Relaxed structures from a DFT study of an adlayer of atomic Cl on Si-terminated MnP-type RhSi(011) (axes b < a < c)

They can include metastable forms and reference structures, such as a clean host or a free molecule. Learned potentials proposed many of the starting structures, and made any amorphous part.

A slab (Cl17Rh48Si48), relaxed in rev-vdW-DF2 with the first 48 atoms held:
113
Lattice="13.2151 0 0 -5.5688 11.9845 0 0 0 22.5" pbc="T T F"
Si 12.645 1.027 6
Si 5.431 1.414 6
Si 7.949 4.023 6
Si 0.735 4.41 6
Si 3.253 7.019 6
Si 9.255 7.406 6
Si -1.443 10.016 6
Si 4.559 10.403 6
Rh 10.353 0.718 6.726
Rh 1.421 2.201 6.726
Rh 5.657 3.714 6.726
Rh 9.94 5.197 6.726
Rh 0.961 6.71 6.726
Rh 5.244 8.194 6.726
Rh -3.735 9.707 6.726
Rh 0.548 11.19 6.726
Rh 3.475 0.243 6.992
Rh 7.711 1.756 6.992
Rh -1.221 3.239 6.992
Rh 3.015 4.752 6.992
Rh 7.298 6.235 6.992
Rh -1.681 7.748 6.992
Rh 2.602 9.231 6.992
Rh 6.838 10.744 6.992
Si 3.701 2.543 7.718
Si 9.702 2.93 7.718
Si -0.995 5.539 7.718
Si 5.006 5.926 7.718
Si 7.524 8.535 7.718
Si 0.31 8.922 7.718
Si 2.828 11.531 7.718
Si -4.386 11.918 7.718
Si 0.161 2.173 8.795
Si 6.162 2.559 8.795
Si 8.68 5.169 8.795
Si 1.466 5.556 8.795
Si 3.984 8.165 8.795
Si -3.23 8.552 8.795
Si -0.712 11.161 8.795
Si 5.289 11.548 8.795
Rh 6.848 0.35 9.521
Rh 11.084 1.863 9.521
Rh 2.152 3.346 9.521
Rh 6.388 4.859 9.521
Rh -2.544 6.343 9.521
Rh 1.692 7.856 9.521
Rh 5.975 9.339 9.521
Rh -3.004 10.852 9.521
Rh 4.237 1.423 9.804
Rh 8.438 2.924 9.771
Rh -0.467 4.398 9.779
Rh 3.738 5.908 9.824
Rh 8.057 7.399 9.761
Rh -0.947 8.925 9.79
Rh 3.36 10.395 9.772
Rh 7.576 11.917 9.784
Si 9.114 0.719 10.489
Si 1.959 1.078 10.512
Si 10.474 4.057 10.503
Si -0.29 6.716 10.514
Si 5.77 7.066 10.525
Si 8.229 9.705 10.51
Si 1.08 10.059 10.494
Si 4.394 3.729 10.639
Si 5.645 0.416 11.576
Si 11.658 0.798 11.583
Si 0.967 3.431 11.576
Si 6.925 3.802 11.589
Si 9.477 6.401 11.599
Si 2.263 6.767 11.603
Si 4.769 9.344 11.582
Si -2.443 9.81 11.59
Rh 7.644 1.561 12.249
Rh 7.226 6.1 12.194
Rh 3.368 0.121 12.309
Rh -1.333 3.08 12.297
Rh -1.78 7.586 12.291
Rh 2.45 9.067 12.266
Rh 6.747 10.563 12.289
Rh 2.837 4.517 12.38
Rh 0.727 1.164 12.499
Rh 9.235 4.127 12.453
Rh 0.277 5.638 12.51
Rh 8.85 8.656 12.509
Rh -0.177 10.145 12.478
Rh 4.137 11.596 12.472
Rh 4.64 7.236 12.551
Rh 5.035 2.658 12.654
Si 9.853 1.933 13.305
Si -1.957 5.232 13.332
Si 0.428 7.951 13.333
Si 1.919 11.167 13.327
Si 2.757 2.22 13.412
Si 6.665 8.237 13.369
Si -4.275 10.963 13.351
Cl 6.513 1.7 14.437
Cl -0.505 2.092 14.388
Cl 1.512 4.842 14.432
Cl 7.627 4.948 14.438
Cl -3.01 7.934 14.396
Cl 3.388 8.402 14.403
Cl 5.537 10.966 14.378
Cl -1.35 11.097 14.395
Si 5.663 3.939 14.575
Cl 4.523 5.701 14.685
Cl 9.668 1.975 15.369
Cl -2 5.109 15.398
Cl 0.343 7.934 15.396
Cl 6.757 8.136 15.437
Cl -4.393 10.97 15.411
Cl 1.979 11.072 15.405
Cl 2.777 2.082 15.479
Cl 5.625 3.586 16.627

A slab (Cl17Rh48Si48), relaxed in rev-vdW-DF2 with the first 48 atoms held:
113
Lattice="13.2151 0 0 -5.5688 11.9845 0 0 0 22.5" pbc="T T F"
Si 12.645 1.027 6
Si 5.431 1.414 6
Si 7.949 4.023 6
Si 0.735 4.41 6
Si 3.253 7.019 6
Si 9.255 7.406 6
Si -1.443 10.016 6
Si 4.559 10.403 6
Rh 10.353 0.718 6.726
Rh 1.421 2.201 6.726
Rh 5.657 3.714 6.726
Rh 9.94 5.197 6.726
Rh 0.961 6.71 6.726
Rh 5.244 8.194 6.726
Rh -3.735 9.707 6.726
Rh 0.548 11.19 6.726
Rh 3.475 0.243 6.992
Rh 7.711 1.756 6.992
Rh -1.221 3.239 6.992
Rh 3.015 4.752 6.992
Rh 7.298 6.235 6.992
Rh -1.681 7.748 6.992
Rh 2.602 9.231 6.992
Rh 6.838 10.744 6.992
Si 3.701 2.543 7.718
Si 9.702 2.93 7.718
Si -0.995 5.539 7.718
Si 5.006 5.926 7.718
Si 7.524 8.535 7.718
Si 0.31 8.922 7.718
Si 2.828 11.531 7.718
Si -4.386 11.918 7.718
Si 0.161 2.173 8.795
Si 6.162 2.559 8.795
Si 8.68 5.169 8.795
Si 1.466 5.556 8.795
Si 3.984 8.165 8.795
Si -3.23 8.552 8.795
Si -0.712 11.161 8.795
Si 5.289 11.548 8.795
Rh 6.848 0.35 9.521
Rh 11.084 1.863 9.521
Rh 2.152 3.346 9.521
Rh 6.388 4.859 9.521
Rh -2.544 6.343 9.521
Rh 1.692 7.856 9.521
Rh 5.975 9.339 9.521
Rh -3.004 10.852 9.521
Rh 4.241 1.407 9.753
Rh 8.442 2.919 9.797
Rh -0.463 4.4 9.754
Rh 3.751 5.928 9.781
Rh 8.063 7.419 9.809
Rh -0.954 8.912 9.769
Rh 3.359 10.396 9.778
Rh 7.551 11.883 9.802
Si 1.959 1.072 10.485
Si 4.405 3.718 10.498
Si 10.465 4.066 10.501
Si -0.279 6.706 10.489
Si 5.782 7.076 10.508
Si 1.086 10.051 10.502
Si 9.107 0.718 10.564
Si 8.205 9.724 10.648
Si 5.666 0.404 11.599
Si 11.664 0.777 11.587
Si 0.939 3.335 11.589
Si 6.957 3.801 11.593
Si 9.468 6.385 11.586
Si 2.263 6.798 11.581
Si 4.793 9.455 11.581
Si -2.461 9.79 11.582
Rh 3.417 0.091 12.179
Rh -1.335 3.089 12.172
Rh 7.592 1.584 12.326
Rh 2.909 4.569 12.262
Rh 7.192 6.097 12.294
Rh -1.764 7.553 12.251
Rh 2.508 9.089 12.285
Rh 0.819 1.186 12.441
Rh 6.65 10.516 12.425
Rh 4.999 2.664 12.496
Rh 9.233 4.108 12.53
Rh 0.319 5.638 12.482
Rh 4.549 7.15 12.49
Rh -0.147 10.105 12.452
Rh 4.121 11.72 12.606
Rh 8.844 8.661 12.661
Si 2.793 2.226 13.332
Si 5.093 4.96 13.342
Si -1.891 5.173 13.314
Si 0.453 7.926 13.323
Si 6.573 8.197 13.412
Si 1.863 11.217 13.351
Si 9.763 1.95 13.653
Cl 6.25 1.873 14.39
Cl 11.94 2.143 14.406
Cl 1.648 4.863 14.367
Cl 8.021 5.087 14.385
Cl -2.901 7.709 14.431
Cl 3.286 8.047 14.375
Cl -1.804 10.966 14.428
Si -3.795 10.018 14.527
Cl 5.312 10.788 14.484
Cl -4.911 11.819 14.636
Cl 2.872 2.127 15.406
Cl 4.97 4.958 15.402
Cl -1.817 5.09 15.394
Cl 0.258 7.962 15.386
Cl 1.772 11.052 15.411
Cl 6.575 8.024 15.476
Cl 9.18 2.002 15.661
Cl -3.878 9.657 16.571

A slab (Cl18Rh48Si48), relaxed in rev-vdW-DF2 with the first 48 atoms held:
114
Lattice="13.2151 0 0 -5.5688 11.9845 0 0 0 22.5" pbc="T T F"
Si 12.645 1.027 6
Si 5.431 1.414 6
Si 7.949 4.023 6
Si 0.735 4.41 6
Si 3.253 7.019 6
Si 9.255 7.406 6
Si -1.443 10.016 6
Si 4.559 10.403 6
Rh 10.353 0.718 6.726
Rh 1.421 2.201 6.726
Rh 5.657 3.714 6.726
Rh 9.94 5.197 6.726
Rh 0.961 6.71 6.726
Rh 5.244 8.194 6.726
Rh -3.735 9.707 6.726
Rh 0.548 11.19 6.726
Rh 3.475 0.243 6.992
Rh 7.711 1.756 6.992
Rh -1.221 3.239 6.992
Rh 3.015 4.752 6.992
Rh 7.298 6.235 6.992
Rh -1.681 7.748 6.992
Rh 2.602 9.231 6.992
Rh 6.838 10.744 6.992
Si 3.701 2.543 7.718
Si 9.702 2.93 7.718
Si -0.995 5.539 7.718
Si 5.006 5.926 7.718
Si 7.524 8.535 7.718
Si 0.31 8.922 7.718
Si 2.828 11.531 7.718
Si -4.386 11.918 7.718
Si 0.161 2.173 8.795
Si 6.162 2.559 8.795
Si 8.68 5.169 8.795
Si 1.466 5.556 8.795
Si 3.984 8.165 8.795
Si -3.23 8.552 8.795
Si -0.712 11.161 8.795
Si 5.289 11.548 8.795
Rh 6.848 0.35 9.521
Rh 11.084 1.863 9.521
Rh 2.152 3.346 9.521
Rh 6.388 4.859 9.521
Rh -2.544 6.343 9.521
Rh 1.692 7.856 9.521
Rh 5.975 9.339 9.521
Rh -3.004 10.852 9.521
Rh 4.238 1.403 9.788
Rh 8.453 2.942 9.791
Rh -0.476 4.38 9.84
Rh 3.753 5.925 9.776
Rh 8.054 7.408 9.795
Rh -0.949 8.909 9.81
Rh 3.37 10.403 9.812
Rh 7.569 11.931 9.754
Si 9.096 0.773 10.528
Si 1.953 1.077 10.492
Si 4.409 3.717 10.502
Si 5.763 7.065 10.528
Si 8.231 9.729 10.473
Si 1.089 10.045 10.509
Si 10.493 4.058 10.617
Si -0.316 6.702 10.587
Si 5.694 0.42 11.598
Si 11.603 0.778 11.585
Si 0.902 3.423 11.607
Si 6.942 3.764 11.56
Si 9.491 6.425 11.587
Si 2.221 6.73 11.572
Si 4.79 9.332 11.595
Si -2.471 9.77 11.576
Rh 7.166 6.051 12.218
Rh 6.776 10.594 12.16
Rh 3.364 0.072 12.294
Rh 2.942 4.533 12.274
Rh 2.46 8.997 12.31
Rh 4.082 11.46 12.349
Rh 7.688 1.608 12.369
Rh 0.73 1.17 12.467
Rh 5.017 2.602 12.488
Rh 11.779 2.893 12.46
Rh -1.785 7.586 12.477
Rh 8.769 8.588 12.462
Rh -0.176 10.129 12.476
Rh 9.249 4.218 12.591
Rh 0.362 5.735 12.589
Rh 4.585 7.11 12.568
Si 2.762 2.243 13.318
Si -4.25 10.986 13.285
Si 1.865 11.171 13.321
Si 5.106 4.866 13.435
Si 0.427 7.997 13.436
Si 6.654 7.925 13.727
Si 9.732 2.232 13.827
Si -2.523 5.673 13.892
Cl 7.614 4.799 14.27
Cl -2.951 8.576 14.348
Cl 6.36 1.862 14.406
Cl 2.056 5.213 14.403
Cl 3.377 8.15 14.418
Cl 6.147 9.93 14.373
Cl -1.267 11.25 14.375
Cl -0.475 1.821 14.457
Cl 10.099 0.243 14.583
Cl -0.823 4.755 14.696
Cl 2.754 2.192 15.379
Cl 1.815 11.006 15.391
Cl -4.332 11.099 15.367
Cl 4.892 4.822 15.509
Cl 0.292 7.991 15.501
Cl 6.881 7.424 15.746
Cl 9.538 2.842 15.831
Cl 9.942 6.07 15.804

A slab (Cl18Rh48Si48), relaxed in rev-vdW-DF2 with the first 48 atoms held:
114
Lattice="13.2151 0 0 -5.5688 11.9845 0 0 0 22.5" pbc="T T F"
Si 12.645 1.027 6
Si 5.431 1.414 6
Si 7.949 4.023 6
Si 0.735 4.41 6
Si 3.253 7.019 6
Si 9.255 7.406 6
Si -1.443 10.016 6
Si 4.559 10.403 6
Rh 10.353 0.718 6.726
Rh 1.421 2.201 6.726
Rh 5.657 3.714 6.726
Rh 9.94 5.197 6.726
Rh 0.961 6.71 6.726
Rh 5.244 8.194 6.726
Rh -3.735 9.707 6.726
Rh 0.548 11.19 6.726
Rh 3.475 0.243 6.992
Rh 7.711 1.756 6.992
Rh -1.221 3.239 6.992
Rh 3.015 4.752 6.992
Rh 7.298 6.235 6.992
Rh -1.681 7.748 6.992
Rh 2.602 9.231 6.992
Rh 6.838 10.744 6.992
Si 3.701 2.543 7.718
Si 9.702 2.93 7.718
Si -0.995 5.539 7.718
Si 5.006 5.926 7.718
Si 7.524 8.535 7.718
Si 0.31 8.922 7.718
Si 2.828 11.531 7.718
Si -4.386 11.918 7.718
Si 0.161 2.173 8.795
Si 6.162 2.559 8.795
Si 8.68 5.169 8.795
Si 1.466 5.556 8.795
Si 3.984 8.165 8.795
Si -3.23 8.552 8.795
Si -0.712 11.161 8.795
Si 5.289 11.548 8.795
Rh 6.848 0.35 9.521
Rh 11.084 1.863 9.521
Rh 2.152 3.346 9.521
Rh 6.388 4.859 9.521
Rh -2.544 6.343 9.521
Rh 1.692 7.856 9.521
Rh 5.975 9.339 9.521
Rh -3.004 10.852 9.521
Rh 4.238 1.403 9.787
Rh 8.453 2.943 9.792
Rh -0.477 4.381 9.837
Rh 3.753 5.924 9.776
Rh 8.055 7.409 9.794
Rh -0.949 8.909 9.81
Rh 3.37 10.403 9.811
Rh 7.569 11.931 9.753
Si 9.097 0.772 10.527
Si 1.953 1.077 10.491
Si 4.409 3.717 10.502
Si 5.763 7.064 10.527
Si 8.231 9.729 10.473
Si 1.089 10.044 10.509
Si 10.494 4.059 10.616
Si -0.316 6.702 10.587
Si 5.692 0.419 11.597
Si 11.604 0.778 11.586
Si 0.899 3.424 11.606
Si 6.941 3.764 11.559
Si 9.489 6.427 11.587
Si 2.221 6.728 11.571
Si 4.789 9.331 11.594
Si -2.471 9.77 11.576
Rh 7.165 6.052 12.218
Rh 6.775 10.593 12.16
Rh 3.363 0.071 12.293
Rh 2.94 4.531 12.274
Rh 2.46 8.997 12.311
Rh 4.083 11.461 12.348
Rh 7.687 1.607 12.366
Rh 0.727 1.169 12.466
Rh 5.017 2.601 12.488
Rh 11.777 2.896 12.458
Rh -1.785 7.585 12.477
Rh 8.768 8.588 12.463
Rh -0.175 10.129 12.476
Rh 9.245 4.217 12.589
Rh 0.362 5.735 12.589
Rh 4.585 7.109 12.567
Si 2.762 2.242 13.318
Si -4.251 10.988 13.284
Si 1.866 11.172 13.321
Si 5.105 4.864 13.436
Si 0.427 7.998 13.435
Si 6.65 7.925 13.726
Si 9.726 2.231 13.824
Si -2.526 5.672 13.888
Cl 7.605 4.796 14.268
Cl -2.951 8.575 14.349
Cl 6.361 1.859 14.405
Cl 2.055 5.212 14.402
Cl 3.379 8.149 14.418
Cl 6.145 9.93 14.373
Cl -1.268 11.249 14.375
Cl -0.473 1.831 14.456
Cl 10.106 0.245 14.58
Cl -0.825 4.762 14.699
Cl 2.755 2.188 15.379
Cl 1.82 11.007 15.391
Cl -4.334 11.1 15.365
Cl 4.887 4.819 15.51
Cl 0.293 7.994 15.501
Cl 6.873 7.423 15.745
Cl 9.528 2.838 15.828
Cl 9.932 6.066 15.799

A slab (Cl18Rh48Si48), relaxed in rev-vdW-DF2 with the first 48 atoms held:
114
Lattice="13.2151 0 0 -5.5688 11.9845 0 0 0 22.5" pbc="T T F"
Si 12.645 1.027 6
Si 5.431 1.414 6
Si 7.949 4.023 6
Si 0.735 4.41 6
Si 3.253 7.019 6
Si 9.255 7.406 6
Si -1.443 10.016 6
Si 4.559 10.403 6
Rh 10.353 0.718 6.726
Rh 1.421 2.201 6.726
Rh 5.657 3.714 6.726
Rh 9.94 5.197 6.726
Rh 0.961 6.71 6.726
Rh 5.244 8.194 6.726
Rh -3.735 9.707 6.726
Rh 0.548 11.19 6.726
Rh 3.475 0.243 6.992
Rh 7.711 1.756 6.992
Rh -1.221 3.239 6.992
Rh 3.015 4.752 6.992
Rh 7.298 6.235 6.992
Rh -1.681 7.748 6.992
Rh 2.602 9.231 6.992
Rh 6.838 10.744 6.992
Si 3.701 2.543 7.718
Si 9.702 2.93 7.718
Si -0.995 5.539 7.718
Si 5.006 5.926 7.718
Si 7.524 8.535 7.718
Si 0.31 8.922 7.718
Si 2.828 11.531 7.718
Si -4.386 11.918 7.718
Si 0.161 2.173 8.795
Si 6.162 2.559 8.795
Si 8.68 5.169 8.795
Si 1.466 5.556 8.795
Si 3.984 8.165 8.795
Si -3.23 8.552 8.795
Si -0.712 11.161 8.795
Si 5.289 11.548 8.795
Rh 6.848 0.35 9.521
Rh 11.084 1.863 9.521
Rh 2.152 3.346 9.521
Rh 6.388 4.859 9.521
Rh -2.544 6.343 9.521
Rh 1.692 7.856 9.521
Rh 5.975 9.339 9.521
Rh -3.004 10.852 9.521
Rh 7.573 11.916 9.742
Rh 4.226 1.402 9.779
Rh 8.452 2.925 9.779
Rh -0.471 4.385 9.827
Rh 3.764 5.935 9.783
Rh 8.048 7.397 9.833
Rh -0.948 8.905 9.806
Rh 3.355 10.385 9.779
Si 9.104 0.721 10.511
Si 1.941 1.075 10.501
Si 4.418 3.724 10.498
Si 8.242 9.721 10.51
Si 1.072 10.056 10.502
Si 10.481 4.06 10.604
Si -0.305 6.697 10.574
Si 5.772 7.066 10.611
Si 6.969 3.805 11.54
Si 5.645 0.428 11.571
Si 11.657 0.812 11.557
Si 0.949 3.443 11.603
Si 9.452 6.409 11.588
Si 2.233 6.772 11.561
Si 4.786 9.383 11.593
Si -2.467 9.754 11.567
Rh 6.756 10.623 12.181
Rh 3.355 0.079 12.301
Rh 7.633 1.593 12.3
Rh -1.358 2.972 12.346
Rh 2.974 4.58 12.287
Rh 7.154 5.985 12.289
Rh 2.459 9.087 12.276
Rh 0.751 1.188 12.5
Rh 5.024 2.643 12.498
Rh -1.793 7.504 12.478
Rh 8.883 8.749 12.532
Rh -0.171 10.157 12.499
Rh 4.134 11.651 12.484
Rh 9.274 4.157 12.618
Rh 0.394 5.752 12.581
Rh 4.549 7.153 12.635
Si 2.77 2.277 13.323
Si 1.882 11.267 13.321
Si 9.809 1.932 13.435
Si 0.385 8.011 13.424
Si -4.275 11.031 13.357
Si 5.135 4.895 13.466
Si -2.465 5.568 13.879
Cl 7.663 4.747 14.326
Cl -0.672 1.64 14.394
Cl 6.347 1.874 14.382
Cl 2.11 5.283 14.424
Cl -2.705 8.598 14.394
Cl 5.615 10.483 14.421
Cl -1.251 11.318 14.398
Cl 3.123 8.293 14.49
Si 5.468 8.273 14.534
Cl 7.565 7.933 14.609
Cl -0.75 4.647 14.685
Cl 2.697 2.239 15.385
Cl -4.4 11.06 15.432
Cl 2.022 11.145 15.39
Cl 9.63 1.974 15.505
Cl 4.951 4.868 15.55
Cl 0.275 8.022 15.506
Cl 10.005 5.95 15.803
Cl 5.253 8.076 16.599
